Relaxed structures: P4/nmm LaOF(100) on Fd-3m Ge(100)

2 cells of LaOF(100) on 3 of Ge(100), with [010] along [011]; the film is strained by +3.5% and −1.4% in the plane and −0.4% along its normal. The learned potential PET-MAD placed the film on the substrate, for up to three pairs of terminations. DFT then relaxed up to 6 Å on each side of the interface, with the rest of the substrate held and the rest of the film rigid, and the same atoms of each slab alone.

The interface (18 F, 48 Ge, 6 H, 18 La and 18 O atoms), relaxed in r2SCAN+rVV10:
108
Lattice="4.0008 0 0 0 12.0024 0 0 0 53.76" pbc="T T F"
H 1.194 2.016 6.814
H 2.812 2.007 6.819
H 1.194 6.016 6.814
H 2.812 6.008 6.819
H 1.194 10.017 6.814
H 2.812 10.009 6.819
Ge 0.005 2.009 7.758
Ge 0.005 6.01 7.758
Ge 0.005 10.011 7.758
Ge 0.003 0.008 9.136
Ge 0.003 4.009 9.136
Ge 0.003 8.01 9.136
Ge 2.004 0.005 10.545
Ge 2.004 4.005 10.545
Ge 2.004 8.006 10.545
Ge 2.001 2.004 11.966
Ge 2.001 6.005 11.966
Ge 2.001 10.006 11.966
Ge 0 2 13.382
Ge 0 6.001 13.382
Ge 0 10.002 13.382
Ge 0 0 14.797
Ge 0 4.001 14.797
Ge 0 8.002 14.797
Ge 2 0 16.211
Ge 2 4.001 16.211
Ge 2 8.002 16.211
Ge 2 2 17.626
Ge 2 6.001 17.626
Ge 2 10.002 17.626
Ge 0 2 19.04
Ge 0 6.001 19.04
Ge 0 10.002 19.04
Ge 0 0 20.455
Ge 0 4.001 20.455
Ge 0 8.002 20.455
Ge 2 0 21.869
Ge 2 4.001 21.869
Ge 2 8.002 21.869
Ge 2 2 23.284
Ge 2 6.001 23.284
Ge 2 10.002 23.284
Ge 3.995 2.018 24.649
Ge 0.004 6.029 24.746
Ge 0.003 9.955 24.726
Ge 0.066 0.028 26.016
Ge 0.003 3.976 26.099
Ge 0.072 7.988 26.277
Ge 2.074 0.106 27.41
Ge 2 3.794 27.552
Ge 2.084 8.122 27.819
Ge 1.159 10.344 28.769
Ge 1.647 5.842 28.876
Ge 1.874 1.839 29.07
O 1.768 5.198 30.61
O 1.698 10.678 30.625
La 3.741 3.671 30.961
La 3.585 9.325 30.971
F 1.609 7.946 31.237
F 1.72 3.095 32.269
La 1.691 0.135 32.714
F 3.704 1.613 32.732
O 3.711 4.962 32.848
O 3.68 10.768 32.757
La 1.706 6.179 32.925
F 3.669 7.825 33.021
F 1.702 1.795 34.849
La 3.703 3.516 34.816
O 1.692 10.896 34.778
O 1.704 4.814 34.877
F 1.688 7.87 34.898
La 3.694 9.576 34.857
La 1.7 0.13 36.859
F 3.7 1.847 36.86
O 3.701 4.84 36.859
La 1.7 6.132 36.859
F 3.7 7.848 36.86
O 3.701 10.841 36.859
F 1.7 1.842 38.88
La 3.701 3.559 38.881
O 1.7 4.851 38.881
F 1.7 7.843 38.88
La 3.701 9.56 38.881
O 1.7 10.852 38.881
La 1.7 0.13 40.901
F 3.7 1.847 40.902
O 3.701 4.84 40.901
La 1.7 6.132 40.901
F 3.7 7.848 40.902
O 3.701 10.841 40.901
F 1.7 1.834 42.927
La 3.699 3.541 42.885
O 1.699 4.845 42.93
F 1.7 7.835 42.927
La 3.699 9.542 42.885
O 1.699 10.846 42.93
F 3.703 1.814 44.935
F 3.703 7.815 44.935
O 3.701 4.768 44.953
O 3.701 10.769 44.953
La 1.699 0.073 45.053
La 1.699 6.075 45.053
La 3.7 3.466 46.828
La 3.7 9.468 46.828
F 1.701 1.82 46.896
O 1.698 4.638 46.933
F 1.701 7.821 46.896
O 1.698 10.639 46.933

The strained slab of P4/nmm LaOF(100) alone (18 F, 18 La and 18 O atoms), relaxed in r2SCAN+rVV10:
54
Lattice="4.0008 0 0 0 12.0024 0 0 0 30.24" pbc="T T F"
F 1.77 1.797 7.128
O 1.77 4.598 7.07
F 1.771 7.798 7.128
O 1.77 10.599 7.07
La 3.771 3.425 7.206
La 3.771 9.426 7.206
La 1.77 0.041 8.957
La 1.77 6.042 8.957
F 3.771 1.772 9.082
O 3.771 4.743 9.055
F 3.771 7.773 9.082
O 3.771 10.744 9.055
F 1.77 1.799 11.082
La 3.771 3.496 11.116
O 1.77 4.804 11.073
F 1.77 7.8 11.082
La 3.771 9.497 11.116
O 1.77 10.805 11.073
La 1.77 0.094 13.098
F 3.77 1.81 13.099
O 3.772 4.803 13.099
La 1.77 6.095 13.098
F 3.77 7.811 13.099
O 3.772 10.804 13.099
F 1.77 1.805 15.12
La 3.771 3.522 15.121
O 1.77 4.814 15.121
F 1.77 7.807 15.12
La 3.771 9.523 15.121
O 1.77 10.815 15.121
La 1.77 0.094 17.141
F 3.77 1.81 17.142
O 3.772 4.803 17.141
La 1.77 6.095 17.141
F 3.77 7.811 17.142
O 3.772 10.804 17.141
La 3.77 3.504 19.125
La 3.77 9.505 19.125
F 1.771 1.797 19.167
O 1.77 4.808 19.169
F 1.771 7.798 19.167
O 1.77 10.809 19.169
F 3.773 1.777 21.175
O 3.771 4.731 21.193
F 3.773 7.778 21.175
O 3.771 10.732 21.193
La 1.77 0.037 21.293
La 1.77 6.038 21.293
F 1.771 1.783 23.135
La 3.77 3.43 23.068
F 1.771 7.785 23.135
La 3.77 9.431 23.068
O 1.768 4.601 23.172
O 1.768 10.602 23.172
